Relaxed point defects in La2B9Al2 (I4/mmm)

Each is one defect in a periodic cell, named by the atoms that it adds and removes. Nearby atoms may have rearranged, and its site needn't be the most stable one. Unless it was free, the lattice is the bulk crystal's, which may come from another functional.

Li in place of one Al atom (Al15B72La16Li), relaxed in r2SCAN:
104
Lattice="8.3654 0 0 -4.1827 -8.3654 0 18.8222 -2.0914 -18.1528" pbc="T T T"
B 18.825 -3.342 -18.151
B 23.007 -3.342 -18.15
B 15.895 -10.455 -18.15
B 17.572 -10.455 -18.149
B 18.825 -6.272 -16.91
B 23.008 -6.274 -16.912
B 18.824 -2.09 -16.91
B 23.008 -2.091 -16.908
La 16.736 -8.363 -16.045
La 20.912 -8.362 -16.047
La 16.733 -4.182 -16.044
La 20.916 -4.181 -16.044
B 14.642 -6.272 -15.253
B 18.824 -6.273 -15.25
B 18.824 -2.091 -15.252
B 23.008 -2.09 -15.249
B 14.642 -9.202 -14.002
B 18.825 -9.201 -14.004
B 14.642 -7.526 -14.002
B 18.825 -7.527 -14.004
B 13.389 -6.271 -14.004
B 15.895 -6.271 -14.004
B 17.57 -6.272 -14.002
B 20.079 -6.272 -14.003
B 14.642 -5.016 -14.008
B 18.825 -5.018 -14.001
B 14.642 -3.344 -14.001
B 18.825 -3.347 -14.007
B 15.897 -2.09 -14.002
B 17.571 -2.091 -14.002
B 20.078 -2.091 -14.003
B 21.753 -2.091 -14.001
B 14.643 -6.262 -12.744
B 18.826 -6.275 -12.738
B 14.643 -2.088 -12.738
B 18.826 -2.101 -12.743
La 12.544 -8.362 -12.11
La 16.734 -8.362 -12.11
La 12.547 -4.181 -12.097
La 16.731 -4.18 -12.097
Al 10.458 -6.286 -10.619
Al 14.641 -6.336 -10.632
Al 14.641 -2.073 -10.618
Al 18.823 -2.022 -10.633
Li 6.277 -8.362 -9.074
Al 8.345 -6.302 -9.075
Al 12.571 -6.302 -9.076
Al 10.461 -4.168 -9.102
Al 14.644 -4.192 -9.101
Al 12.529 -2.065 -9.076
Al 16.754 -2.065 -9.075
Al 10.459 -8.362 -9.022
Al 4.255 -8.367 -7.517
Al 8.3 -8.366 -7.517
Al 8.37 -4.184 -7.534
Al 12.552 -4.184 -7.534
La 6.279 -6.267 -6.05
La 10.462 -6.295 -6.049
La 6.279 -2.071 -6.048
La 10.462 -2.1 -6.049
B 4.17 -8.365 -5.407
B 8.379 -8.364 -5.407
B 4.183 -4.182 -5.414
B 8.366 -4.182 -5.414
B 4.185 -5.437 -4.152
B 8.367 -5.436 -4.151
B 2.931 -4.183 -4.15
B 5.439 -4.18 -4.151
B 7.113 -4.181 -4.15
B 9.622 -4.183 -4.151
B 4.184 -2.927 -4.152
B 8.368 -2.927 -4.152
B 1.257 -8.364 -4.136
B 2.93 -8.365 -4.135
B 5.438 -8.364 -4.148
B 7.114 -8.365 -4.147
B 4.186 -7.11 -4.149
B 8.368 -7.11 -4.148
B 4.184 -1.253 -4.148
B 8.368 -1.253 -4.148
B -0.001 -8.364 -2.897
B 4.189 -8.364 -2.897
B 4.185 -4.181 -2.903
B 8.368 -4.181 -2.903
La 2.093 -6.275 -2.104
La 6.277 -6.272 -2.108
La 2.094 -2.091 -2.108
La 6.277 -2.09 -2.104
B -0.001 -8.363 -1.239
B 4.187 -8.363 -1.24
B 0.002 -4.18 -1.243
B 4.185 -4.18 -1.244
B 1.255 -8.364 0.002
B 2.933 -8.364 0
B 0.002 -7.112 0.001
B 4.185 -7.111 0.001
B 0.002 -5.433 0
B 4.185 -5.433 0
B -1.25 -4.181 0
B 1.255 -4.181 0.001
B 2.933 -4.181 -0.001
B 5.438 -4.181 -0.001
B 0.002 -2.928 0
B 4.185 -2.929 -0.001
